Relaxed structures from a DFT study of SiMe3(NHSiMe3) adsorbed on TiN(111), with a full layer of NH in the places of the next N

They can include metastable forms and reference structures, such as a clean host or a free molecule. Learned potentials proposed many of the starting structures, and made any amorphous part.

A slab (C6H38N77O19Si2Ti76), relaxed in r2SCAN+rVV10 with the first 76 atoms held:
218
Lattice="13.0203 0 0 -6.5102 11.2759 0 0 0 34" pbc="T T F"
O 1.713 0.198 5
O 6.853 0.791 5
O 11.992 1.385 5
O 4.112 1.978 5
O 9.251 2.572 5
O 1.371 3.165 5
O 6.51 3.759 5
O -1.371 4.352 5
O 3.769 4.946 5
O 8.909 5.539 5
O 1.028 6.133 5
O 6.168 6.726 5
O -1.713 7.319 5
O 3.426 7.913 5
O -4.454 8.506 5
O 0.685 9.1 5
O 5.825 9.693 5
O -2.056 10.287 5
O 3.084 10.88 5
Ti 3.426 0.396 5.95
Ti 8.566 0.989 5.95
Ti 0.685 1.583 5.95
Ti 5.825 2.176 5.95
Ti 10.964 2.769 5.95
Ti 3.084 3.363 5.95
Ti 8.223 3.957 5.95
Ti 0.343 4.55 5.95
Ti 5.482 5.143 5.95
Ti -2.398 5.737 5.95
Ti 2.741 6.33 5.95
Ti 7.881 6.924 5.95
Ti 0 7.517 5.95
Ti 5.14 8.111 5.95
Ti -2.741 8.704 5.95
Ti 2.398 9.298 5.95
Ti -5.482 9.891 5.95
Ti -0.343 10.485 5.95
Ti 4.797 11.078 5.95
N 0 0 7.17
N 5.14 0.594 7.17
N 10.279 1.187 7.17
N 2.398 1.78 7.17
N 7.538 2.374 7.17
N -0.343 2.967 7.17
N 4.797 3.561 7.17
N 9.937 4.154 7.17
N 2.056 4.748 7.17
N 7.195 5.341 7.17
N -0.685 5.935 7.17
N 4.454 6.528 7.17
N -3.426 7.122 7.17
N 1.713 7.715 7.17
N 6.853 8.309 7.17
N -1.028 8.902 7.17
N 4.112 9.495 7.17
N -3.769 10.089 7.17
N 1.371 10.682 7.17
Ti 1.713 0.198 8.389
Ti 6.853 0.791 8.389
Ti 11.992 1.385 8.389
Ti 4.112 1.978 8.389
Ti 9.251 2.572 8.389
Ti 1.371 3.165 8.389
Ti 6.51 3.759 8.389
Ti -1.371 4.352 8.389
Ti 3.769 4.946 8.389
Ti 8.909 5.539 8.389
Ti 1.028 6.133 8.389
Ti 6.168 6.726 8.389
Ti -1.713 7.319 8.389
Ti 3.426 7.913 8.389
Ti -4.454 8.506 8.389
Ti 0.685 9.1 8.389
Ti 5.825 9.693 8.389
Ti -2.056 10.287 8.389
Ti 3.084 10.88 8.389
N 3.427 0.396 9.609
N 8.567 0.989 9.609
N 0.686 1.583 9.609
N 5.825 2.177 9.608
N 10.965 2.771 9.611
N 3.084 3.363 9.609
N 8.225 3.958 9.61
N 0.342 4.55 9.611
N 5.483 5.144 9.609
N -2.398 5.737 9.612
N 2.742 6.331 9.609
N 7.883 6.923 9.61
N 0 7.517 9.611
N 5.141 8.112 9.609
N -2.74 8.703 9.61
N 2.4 9.298 9.609
N -5.482 9.891 9.609
N -0.342 10.485 9.608
N 4.798 11.078 9.609
Ti 0 0 10.832
Ti 5.143 0.593 10.829
Ti 10.281 1.185 10.829
Ti 2.4 1.783 10.831
Ti 7.539 2.373 10.828
Ti -0.34 2.967 10.836
Ti 4.8 3.561 10.829
Ti 9.939 4.156 10.838
Ti 2.06 4.748 10.829
Ti 7.197 5.341 10.832
Ti -0.685 5.935 10.838
Ti 4.458 6.531 10.829
Ti -3.424 7.12 10.839
Ti 1.716 7.716 10.828
Ti 6.855 8.309 10.828
Ti -1.026 8.904 10.831
Ti 4.114 9.495 10.832
Ti -3.768 10.091 10.828
Ti 1.373 10.682 10.829
N 1.715 0.196 12.048
N 6.853 0.794 12.048
N 4.113 1.979 12.049
N 9.251 2.571 12.047
N 6.51 3.758 12.048
N 3.769 4.945 12.047
N 1.029 6.134 12.047
N 6.167 6.728 12.049
N 3.427 7.915 12.05
N -4.454 8.507 12.049
N 0.688 9.101 12.048
N -2.055 10.287 12.047
N 3.086 10.881 12.05
N 11.992 1.382 12.051
N 1.374 3.165 12.051
N -1.371 4.355 12.059
N 8.912 5.539 12.059
N -1.713 7.316 12.058
N 5.825 9.692 12.05
Ti 3.431 0.392 13.277
Ti 8.565 0.994 13.277
Ti 0.692 1.575 13.28
Ti 5.824 2.18 13.283
Ti 10.968 2.765 13.279
Ti 3.08 3.363 13.287
Ti 8.219 3.96 13.28
Ti 0.347 4.547 13.282
Ti 5.474 5.144 13.276
Ti -2.395 5.734 13.319
Ti 2.739 6.337 13.276
Ti 7.878 6.92 13.281
Ti 0 7.524 13.28
Ti 5.141 8.113 13.284
Ti -2.734 8.706 13.28
Ti 2.4 9.302 13.284
Ti -5.476 9.886 13.28
Ti -0.339 10.492 13.275
Ti 4.8 11.082 13.288
N -0.341 2.965 14.346
N 7.188 5.34 14.348
N -1.024 8.908 14.349
N 5.141 0.594 14.352
N 10.278 1.189 14.354
N 2.4 1.777 14.353
N 7.54 2.376 14.355
N 4.795 3.562 14.355
N 9.936 4.146 14.362
N 2.056 4.752 14.352
N -0.676 5.934 14.364
N 4.453 6.528 14.352
N -3.429 7.126 14.356
N 1.713 7.716 14.355
N 6.855 8.307 14.357
N 4.113 9.497 14.356
N -3.766 10.087 14.354
N 1.371 10.685 14.352
N -6.505 11.274 14.354
H 5.145 0.591 15.367
H 10.229 1.171 15.367
H 2.436 1.742 15.366
H 7.537 2.374 15.37
H -0.304 2.905 15.355
H 4.793 3.563 15.37
H 9.878 4.03 15.368
H 2.094 4.8 15.364
H 7.134 5.331 15.361
H -0.551 5.966 15.37
H 4.455 6.525 15.366
H -3.474 7.193 15.366
H 1.718 7.72 15.37
H 6.855 8.301 15.371
H -1 8.958 15.361
H 4.117 9.5 15.371
H -3.756 10.087 15.369
H 1.371 10.685 15.367
H -6.484 11.238 15.367
H 8.868 5.492 16.484
H -1.676 7.365 16.523
H 11.923 1.4 16.637
H 1.398 3.254 16.563
H -1.386 4.4 16.609
N -1.391 4.415 17.629
C 8.882 5.5 17.577
C -1.734 7.349 17.615
C 11.957 1.477 17.728
C 1.351 3.308 17.654
H 8.44 4.562 17.923
H 8.238 6.32 17.91
H -2.378 8.178 17.925
H 1.786 4.265 17.957
H -0.729 7.538 18.005
H 12.589 0.663 18.095
H 10.943 1.31 18.103
H 1.986 2.51 18.051
Si -2.391 5.703 18.221
Si -0.408 3.145 18.28
C -0.364 3.18 20.145
C -2.452 5.738 20.087
H -3.095 6.57 20.386
H 0.274 2.358 20.483
H 0.062 4.105 20.536
H 10.144 4.828 20.513
H -1.474 5.902 20.541
H -1.345 3.04 20.599

A slab (C6H38N77O19Si2Ti76), relaxed in r2SCAN+rVV10 with the first 76 atoms held:
218
Lattice="13.0203 0 0 -6.5102 11.2759 0 0 0 34" pbc="T T F"
O 1.713 0.198 5
O 6.853 0.791 5
O 11.992 1.385 5
O 4.112 1.978 5
O 9.251 2.572 5
O 1.371 3.165 5
O 6.51 3.759 5
O -1.371 4.352 5
O 3.769 4.946 5
O 8.909 5.539 5
O 1.028 6.133 5
O 6.168 6.726 5
O -1.713 7.319 5
O 3.426 7.913 5
O -4.454 8.506 5
O 0.685 9.1 5
O 5.825 9.693 5
O -2.056 10.287 5
O 3.084 10.88 5
Ti 3.426 0.396 5.95
Ti 8.566 0.989 5.95
Ti 0.685 1.583 5.95
Ti 5.825 2.176 5.95
Ti 10.964 2.769 5.95
Ti 3.084 3.363 5.95
Ti 8.223 3.957 5.95
Ti 0.343 4.55 5.95
Ti 5.482 5.143 5.95
Ti -2.398 5.737 5.95
Ti 2.741 6.33 5.95
Ti 7.881 6.924 5.95
Ti 0 7.517 5.95
Ti 5.14 8.111 5.95
Ti -2.741 8.704 5.95
Ti 2.398 9.298 5.95
Ti -5.482 9.891 5.95
Ti -0.343 10.485 5.95
Ti 4.797 11.078 5.95
N 0 0 7.17
N 5.14 0.594 7.17
N 10.279 1.187 7.17
N 2.398 1.78 7.17
N 7.538 2.374 7.17
N -0.343 2.967 7.17
N 4.797 3.561 7.17
N 9.937 4.154 7.17
N 2.056 4.748 7.17
N 7.195 5.341 7.17
N -0.685 5.935 7.17
N 4.454 6.528 7.17
N -3.426 7.122 7.17
N 1.713 7.715 7.17
N 6.853 8.309 7.17
N -1.028 8.902 7.17
N 4.112 9.495 7.17
N -3.769 10.089 7.17
N 1.371 10.682 7.17
Ti 1.713 0.198 8.389
Ti 6.853 0.791 8.389
Ti 11.992 1.385 8.389
Ti 4.112 1.978 8.389
Ti 9.251 2.572 8.389
Ti 1.371 3.165 8.389
Ti 6.51 3.759 8.389
Ti -1.371 4.352 8.389
Ti 3.769 4.946 8.389
Ti 8.909 5.539 8.389
Ti 1.028 6.133 8.389
Ti 6.168 6.726 8.389
Ti -1.713 7.319 8.389
Ti 3.426 7.913 8.389
Ti -4.454 8.506 8.389
Ti 0.685 9.1 8.389
Ti 5.825 9.693 8.389
Ti -2.056 10.287 8.389
Ti 3.084 10.88 8.389
N 3.427 0.396 9.608
N 8.567 0.99 9.609
N 0.685 1.584 9.61
N 5.826 2.176 9.609
N 10.966 2.771 9.611
N 3.084 3.364 9.61
N 8.225 3.957 9.61
N 0.343 4.55 9.611
N 5.483 5.144 9.609
N -2.397 5.736 9.611
N 2.742 6.33 9.61
N 7.882 6.924 9.609
N 0 7.517 9.61
N 5.14 8.111 9.609
N -2.741 8.704 9.609
N 2.399 9.298 9.608
N -5.481 9.891 9.608
N -0.342 10.485 9.608
N 4.798 11.078 9.609
Ti 0.001 -0.001 10.829
Ti 5.141 0.594 10.831
Ti 10.281 1.187 10.83
Ti 2.402 1.781 10.83
Ti 7.541 2.374 10.829
Ti -0.341 2.969 10.838
Ti 4.801 3.561 10.831
Ti 9.94 4.155 10.837
Ti 2.058 4.748 10.835
Ti 7.198 5.342 10.829
Ti -0.683 5.934 10.837
Ti 4.457 6.529 10.831
Ti -3.424 7.122 10.831
Ti 1.716 7.716 10.83
Ti 6.855 8.309 10.829
Ti -1.027 8.903 10.829
Ti 4.114 9.495 10.83
Ti -3.769 10.09 10.83
Ti 1.371 10.682 10.829
N 1.714 0.196 12.047
N 6.854 0.791 12.049
N 11.991 1.384 12.05
N 4.112 1.978 12.05
N 6.51 3.759 12.048
N 6.168 6.726 12.049
N -1.714 7.319 12.05
N 3.427 7.913 12.05
N -4.454 8.507 12.049
N 0.686 9.102 12.047
N 5.827 9.693 12.049
N -2.054 10.286 12.049
N 3.085 10.881 12.047
N 9.253 2.571 12.051
N 1.372 3.167 12.053
N -1.369 4.352 12.062
N 3.77 4.946 12.051
N 8.91 5.54 12.051
N 1.03 6.131 12.053
Ti 3.43 0.393 13.279
Ti 8.567 0.992 13.279
Ti 0.691 1.578 13.271
Ti 5.825 2.175 13.281
Ti 10.964 2.77 13.293
Ti 3.084 3.358 13.284
Ti 8.218 3.956 13.278
Ti 0.34 4.55 13.302
Ti 5.479 5.144 13.283
Ti -2.399 5.737 13.293
Ti 2.741 6.336 13.284
Ti 7.881 6.922 13.281
Ti 0.004 7.523 13.271
Ti 5.141 8.113 13.281
Ti -2.737 8.704 13.28
Ti 2.403 9.302 13.28
Ti -5.479 9.89 13.284
Ti -0.339 10.485 13.284
Ti 4.802 11.08 13.281
N 1.713 7.719 14.35
N 0.003 0.001 14.353
N 5.141 0.593 14.354
N 10.28 1.184 14.355
N 2.399 1.776 14.35
N 7.538 2.374 14.353
N -0.338 2.962 14.359
N 4.797 3.561 14.354
N 9.93 4.153 14.354
N 2.056 4.748 14.356
N 7.194 5.34 14.353
N -0.682 5.94 14.36
N 4.455 6.528 14.354
N -3.427 7.124 14.355
N 6.854 8.307 14.354
N -1.025 8.901 14.353
N 4.113 9.497 14.353
N -3.767 10.088 14.354
N 1.373 10.683 14.354
H 5.138 0.596 15.368
H 10.26 1.135 15.368
H 2.389 1.729 15.363
H 7.545 2.368 15.368
H -0.291 2.859 15.367
H 4.835 3.554 15.368
H 9.878 4.142 15.366
H 2.135 4.757 15.366
H 7.202 5.342 15.368
H -0.656 6.045 15.368
H 4.489 6.54 15.368
H -3.455 7.163 15.368
H 1.692 7.76 15.363
H 6.856 8.306 15.369
H -1.026 8.898 15.368
H 4.112 9.489 15.368
H -3.762 10.087 15.368
H 1.377 10.682 15.368
H -6.507 11.275 15.368
H 10.974 2.703 16.582
H 3.036 3.295 16.638
H -2.401 5.79 16.571
H 2.67 6.391 16.648
H 0.302 4.533 16.669
C 10.963 2.744 17.674
C 2.989 3.33 17.73
N 0.291 4.535 17.689
C -2.399 5.757 17.664
C 2.631 6.342 17.74
H 11.532 1.886 18.044
H 9.925 2.626 17.998
H 9.584 5.643 17.993
H -2.035 6.723 18.025
H 2.616 2.362 18.076
H 4.013 3.446 18.099
H 3.652 6.468 18.111
H 2.039 7.193 18.087
Si -1.326 4.355 18.289
Si 1.89 4.724 18.33
C -1.381 4.356 20.155
C 1.904 4.718 20.196
H -2.424 4.237 20.462
H 2.939 4.839 20.526
H -0.814 3.535 20.597
H 1.534 3.782 20.618
H -1.019 5.29 20.588
H 1.326 5.536 20.628

A slab (C6H38N77O19Si2Ti76), relaxed in rev-vdW-DF2 with the first 76 atoms held:
218
Lattice="13.0385 0 0 -6.5193 11.2917 0 0 0 34.0476" pbc="T T F"
O 1.715 0.198 5.007
O 6.863 0.792 5.007
O 12.009 1.387 5.007
O 4.118 1.981 5.007
O 9.264 2.576 5.007
O 1.373 3.169 5.007
O 6.519 3.764 5.007
O -1.373 4.358 5.007
O 3.774 4.953 5.007
O 8.921 5.547 5.007
O 1.029 6.142 5.007
O 6.177 6.735 5.007
O -1.715 7.329 5.007
O 3.431 7.924 5.007
O -4.46 8.518 5.007
O 0.686 9.113 5.007
O 5.833 9.707 5.007
O -2.059 10.301 5.007
O 3.088 10.895 5.007
Ti 3.431 0.397 5.958
Ti 8.578 0.99 5.958
Ti 0.686 1.585 5.958
Ti 5.833 2.179 5.958
Ti 10.979 2.773 5.958
Ti 3.088 3.368 5.958
Ti 8.234 3.962 5.958
Ti 0.344 4.556 5.958
Ti 5.49 5.15 5.958
Ti -2.401 5.745 5.958
Ti 2.745 6.339 5.958
Ti 7.892 6.934 5.958
Ti 0 7.527 5.958
Ti 5.147 8.122 5.958
Ti -2.745 8.716 5.958
Ti 2.401 9.311 5.958
Ti -5.49 9.905 5.958
Ti -0.344 10.5 5.958
Ti 4.804 11.094 5.958
N 0 0 7.18
N 5.147 0.595 7.18
N 10.293 1.189 7.18
N 2.401 1.782 7.18
N 7.549 2.377 7.18
N -0.344 2.971 7.18
N 4.804 3.566 7.18
N 9.951 4.16 7.18
N 2.059 4.755 7.18
N 7.205 5.348 7.18
N -0.686 5.943 7.18
N 4.46 6.537 7.18
N -3.431 7.132 7.18
N 1.715 7.726 7.18
N 6.863 8.321 7.18
N -1.029 8.915 7.18
N 4.118 9.508 7.18
N -3.774 10.103 7.18
N 1.373 10.697 7.18
Ti 1.715 0.198 8.401
Ti 6.863 0.792 8.401
Ti 12.009 1.387 8.401
Ti 4.118 1.981 8.401
Ti 9.264 2.576 8.401
Ti 1.373 3.169 8.401
Ti 6.519 3.764 8.401
Ti -1.373 4.358 8.401
Ti 3.774 4.953 8.401
Ti 8.921 5.547 8.401
Ti 1.029 6.142 8.401
Ti 6.177 6.735 8.401
Ti -1.715 7.329 8.401
Ti 3.431 7.924 8.401
Ti -4.46 8.518 8.401
Ti 0.686 9.113 8.401
Ti 5.833 9.707 8.401
Ti -2.059 10.301 8.401
Ti 3.088 10.895 8.401
N 3.432 0.397 9.622
N 8.579 0.991 9.622
N 0.687 1.585 9.623
N 5.833 2.18 9.622
N 10.98 2.774 9.624
N 3.088 3.368 9.622
N 8.236 3.963 9.623
N 0.343 4.557 9.624
N 5.49 5.151 9.622
N -2.401 5.745 9.625
N 2.745 6.34 9.622
N 7.893 6.933 9.623
N 0 7.527 9.624
N 5.147 8.123 9.622
N -2.744 8.715 9.623
N 2.403 9.311 9.622
N -5.49 9.905 9.623
N -0.343 10.499 9.621
N 4.804 11.094 9.623
Ti 0 0 10.848
Ti 5.149 0.594 10.846
Ti 10.295 1.188 10.846
Ti 2.404 1.785 10.847
Ti 7.549 2.377 10.845
Ti 4.806 3.566 10.846
Ti 2.062 4.755 10.845
Ti 7.206 5.349 10.847
Ti 4.463 6.54 10.846
Ti 1.718 7.727 10.845
Ti 6.864 8.32 10.845
Ti -1.028 8.916 10.847
Ti 4.119 9.508 10.848
Ti -3.774 10.104 10.845
Ti 1.374 10.697 10.845
Ti -0.342 2.971 10.852
Ti 9.952 4.162 10.853
Ti -0.686 5.944 10.853
Ti -3.429 7.131 10.854
N 1.717 0.196 12.064
N 6.862 0.794 12.064
N 12.009 1.385 12.068
N 4.118 1.982 12.065
N 9.264 2.575 12.064
N 1.375 3.169 12.066
N 6.518 3.764 12.065
N -1.374 4.36 12.074
N 3.774 4.952 12.064
N 8.924 5.546 12.073
N 1.031 6.142 12.063
N 6.176 6.737 12.065
N -1.716 7.327 12.073
N 3.432 7.926 12.066
N -4.46 8.518 12.065
N 0.689 9.113 12.064
N 5.833 9.706 12.066
N -2.058 10.302 12.063
N 3.089 10.896 12.065
Ti 3.435 0.393 13.294
Ti 8.576 0.995 13.292
Ti 0.692 1.577 13.296
Ti 5.831 2.182 13.298
Ti 10.983 2.77 13.298
Ti 3.085 3.367 13.301
Ti 8.23 3.965 13.295
Ti 0.348 4.554 13.294
Ti 5.482 5.151 13.292
Ti -2.399 5.742 13.33
Ti 2.743 6.344 13.293
Ti 7.889 6.93 13.296
Ti 0.001 7.534 13.295
Ti 5.148 8.124 13.3
Ti -2.739 8.718 13.296
Ti 2.403 9.315 13.299
Ti -5.484 9.899 13.295
Ti -0.34 10.506 13.29
Ti 4.807 11.096 13.302
N 5.147 0.594 14.379
N 10.291 1.19 14.379
N 2.402 1.78 14.38
N 7.55 2.379 14.381
N -0.341 2.97 14.372
N 4.802 3.567 14.381
N 9.95 4.154 14.388
N 2.057 4.757 14.379
N 7.2 5.348 14.375
N -0.678 5.942 14.387
N 4.459 6.537 14.379
N -3.433 7.135 14.381
N 1.714 7.726 14.381
N 6.865 8.318 14.382
N -1.026 8.92 14.374
N 4.118 9.511 14.383
N -3.771 10.101 14.381
N 1.373 10.7 14.379
N -6.515 11.29 14.379
H 5.152 0.592 15.403
H 10.243 1.171 15.4
H 2.431 1.754 15.403
H 7.546 2.376 15.405
H -0.294 2.928 15.391
H 4.801 3.568 15.405
H 9.885 4.06 15.406
H 2.089 4.796 15.401
H 7.153 5.34 15.397
H -0.566 5.966 15.404
H 4.461 6.535 15.403
H -3.476 7.191 15.401
H 1.72 7.73 15.406
H 6.864 8.313 15.407
H -1.003 8.965 15.396
H 4.122 9.512 15.407
H -3.764 10.102 15.405
H 1.372 10.701 15.402
H -6.494 11.254 15.402
H -1.655 7.373 16.612
H 11.917 1.4 16.67
H 1.39 3.264 16.736
H -1.426 4.392 16.729
H 8.851 5.53 16.652
C -1.675 7.363 17.714
C 11.9 1.449 17.771
C 1.314 3.26 17.835
N -1.429 4.404 17.758
C 8.886 5.58 17.752
H -2.28 8.223 18.045
H 12.502 0.606 18.15
H 10.859 1.295 18.097
H 8.417 4.664 18.145
H 8.272 6.44 18.067
H -0.643 7.515 18.07
H 1.93 2.424 18.207
H 1.759 4.198 18.204
Si -0.474 3.094 18.403
Si -2.378 5.74 18.36
C -2.39 5.805 20.235
C -0.505 3.058 20.278
H -3.003 6.667 20.541
H 0.104 2.204 20.613
H -1.519 2.919 20.68
H -0.079 3.965 20.73
H -2.833 4.907 20.689
H -1.387 5.946 20.66

A slab (C6H38N77O19Si2Ti76), relaxed in vdW-DF2 with the first 76 atoms held:
218
Lattice="13.3432 0 0 -6.6716 11.5556 0 0 0 34.8432" pbc="T T F"
O 1.756 0.203 5.124
O 7.023 0.811 5.124
O 12.289 1.419 5.124
O 4.214 2.027 5.124
O 9.48 2.636 5.124
O 1.405 3.243 5.124
O 6.671 3.852 5.124
O -1.405 4.46 5.124
O 3.862 5.069 5.124
O 9.13 5.676 5.124
O 1.054 6.285 5.124
O 6.321 6.893 5.124
O -1.756 7.5 5.124
O 3.511 8.109 5.124
O -4.564 8.717 5.124
O 0.702 9.326 5.124
O 5.97 9.933 5.124
O -2.107 10.542 5.124
O 3.16 11.15 5.124
Ti 3.511 0.406 6.098
Ti 8.778 1.014 6.098
Ti 0.702 1.622 6.098
Ti 5.97 2.23 6.098
Ti 11.236 2.838 6.098
Ti 3.16 3.446 6.098
Ti 8.427 4.055 6.098
Ti 0.351 4.663 6.098
Ti 5.618 5.271 6.098
Ti -2.457 5.879 6.098
Ti 2.809 6.487 6.098
Ti 8.076 7.096 6.098
Ti 0 7.703 6.098
Ti 5.267 8.312 6.098
Ti -2.809 8.92 6.098
Ti 2.458 9.529 6.098
Ti -5.618 10.136 6.098
Ti -0.352 10.745 6.098
Ti 4.916 11.353 6.098
N 0 0 7.348
N 5.268 0.609 7.348
N 10.534 1.216 7.348
N 2.458 1.824 7.348
N 7.725 2.433 7.348
N -0.352 3.041 7.348
N 4.916 3.649 7.348
N 10.183 4.257 7.348
N 2.107 4.866 7.348
N 7.373 5.473 7.348
N -0.702 6.082 7.348
N 4.564 6.69 7.348
N -3.511 7.299 7.348
N 1.756 7.906 7.348
N 7.023 8.515 7.348
N -1.054 9.123 7.348
N 4.214 9.73 7.348
N -3.862 10.339 7.348
N 1.405 10.947 7.348
Ti 1.756 0.203 8.597
Ti 7.023 0.811 8.597
Ti 12.289 1.419 8.597
Ti 4.214 2.027 8.597
Ti 9.48 2.636 8.597
Ti 1.405 3.243 8.597
Ti 6.671 3.852 8.597
Ti -1.405 4.46 8.597
Ti 3.862 5.069 8.597
Ti 9.13 5.676 8.597
Ti 1.054 6.285 8.597
Ti 6.321 6.893 8.597
Ti -1.756 7.5 8.597
Ti 3.511 8.109 8.597
Ti -4.564 8.717 8.597
Ti 0.702 9.326 8.597
Ti 5.97 9.933 8.597
Ti -2.107 10.542 8.597
Ti 3.16 11.15 8.597
N 3.512 0.405 9.846
N 8.779 1.013 9.846
N 0.703 1.621 9.846
N 5.97 2.23 9.846
N 11.237 2.839 9.847
N 3.161 3.446 9.847
N 8.428 4.055 9.847
N 0.351 4.663 9.847
N 5.619 5.271 9.846
N -2.458 5.879 9.848
N 2.81 6.488 9.846
N 8.077 7.095 9.848
N 0 7.703 9.847
N 5.268 8.312 9.847
N -2.809 8.919 9.847
N 2.459 9.528 9.846
N -5.618 10.136 9.847
N -0.351 10.745 9.846
N 4.916 11.352 9.847
Ti 0 -0.001 11.101
Ti 5.269 0.608 11.099
Ti 10.535 1.214 11.098
Ti 2.46 1.826 11.1
Ti 7.726 2.431 11.099
Ti -0.349 3.04 11.102
Ti 4.919 3.649 11.1
Ti 10.184 4.258 11.104
Ti 2.11 4.866 11.098
Ti 7.374 5.473 11.1
Ti -0.703 6.082 11.104
Ti 4.568 6.691 11.1
Ti -3.51 7.297 11.106
Ti 1.758 7.907 11.098
Ti 7.024 8.514 11.099
Ti -1.053 9.124 11.1
Ti 4.215 9.729 11.101
Ti -3.863 10.34 11.099
Ti 1.406 10.946 11.099
N 1.757 0.201 12.344
N 7.023 0.811 12.345
N 12.29 1.416 12.345
N 4.215 2.027 12.345
N 9.48 2.634 12.343
N 1.407 3.243 12.345
N 6.671 3.851 12.345
N -1.405 4.461 12.35
N 3.863 5.068 12.344
N 1.055 6.285 12.342
N 6.32 6.893 12.345
N -1.756 7.499 12.35
N 3.512 8.11 12.346
N -4.565 8.717 12.345
N 0.704 9.326 12.344
N 5.97 9.932 12.346
N -2.106 10.541 12.344
N 3.161 11.149 12.345
N 9.132 5.675 12.35
Ti 3.515 0.402 13.611
Ti 8.778 1.016 13.611
Ti 0.708 1.614 13.61
Ti 5.968 2.232 13.616
Ti 11.239 2.834 13.608
Ti 3.158 3.446 13.616
Ti 8.424 4.056 13.611
Ti 0.355 4.66 13.609
Ti 5.613 5.271 13.612
Ti -2.455 5.876 13.638
Ti 2.808 6.491 13.61
Ti 8.074 7.092 13.612
Ti 0.001 7.708 13.609
Ti 5.268 8.313 13.616
Ti -2.804 8.92 13.612
Ti 2.459 9.53 13.616
Ti -5.614 10.131 13.613
Ti -0.348 10.749 13.611
Ti 4.918 11.355 13.617
N 5.268 0.608 14.694
N 10.533 1.217 14.693
N 2.459 1.821 14.693
N 7.727 2.434 14.694
N -0.349 3.038 14.684
N 4.914 3.649 14.695
N 10.184 4.25 14.698
N 2.107 4.868 14.692
N 7.371 5.472 14.691
N -0.695 6.079 14.698
N 4.564 6.689 14.693
N -3.512 7.299 14.695
N 1.755 7.906 14.694
N 7.025 8.513 14.696
N -1.05 9.126 14.69
N 4.215 9.732 14.696
N -3.86 10.336 14.695
N 1.406 10.948 14.693
N -6.668 11.554 14.693
H 5.269 0.606 15.713
H 10.508 1.207 15.711
H 2.478 1.806 15.712
H 7.727 2.433 15.714
H -0.325 3.003 15.699
H 4.914 3.65 15.715
H 10.145 4.183 15.714
H 2.127 4.892 15.71
H 7.35 5.468 15.71
H -0.615 6.104 15.713
H 4.565 6.687 15.712
H -3.543 7.337 15.712
H 1.756 7.907 15.714
H 7.025 8.509 15.716
H -1.039 9.146 15.709
H 4.217 9.734 15.715
H -3.855 10.337 15.714
H 1.406 10.949 15.713
H -6.659 11.534 15.712
H 12.215 1.447 17.138
H 1.424 3.324 17.117
H 9.142 5.575 17.104
H -1.68 7.471 17.079
H -1.373 4.471 17.183
C 12.255 1.493 18.23
C 1.381 3.323 18.21
N -1.379 4.474 18.205
C 9.186 5.591 18.197
C -1.705 7.447 18.172
H 8.552 6.415 18.54
H -0.687 7.626 18.532
H -2.331 8.283 18.505
H 12.88 0.66 18.571
H 11.24 1.327 18.605
H 2.005 2.495 18.564
H 1.833 4.257 18.56
H 8.748 4.656 18.56
Si -0.403 3.156 18.836
Si -2.373 5.791 18.813
C -0.377 3.139 20.726
C -2.39 5.841 20.702
H -3.02 6.677 21.02
H 0.251 2.305 21.054
H 0.044 4.054 21.149
H -2.804 4.932 21.143
H -1.396 6 21.125
H -1.369 2.992 21.159
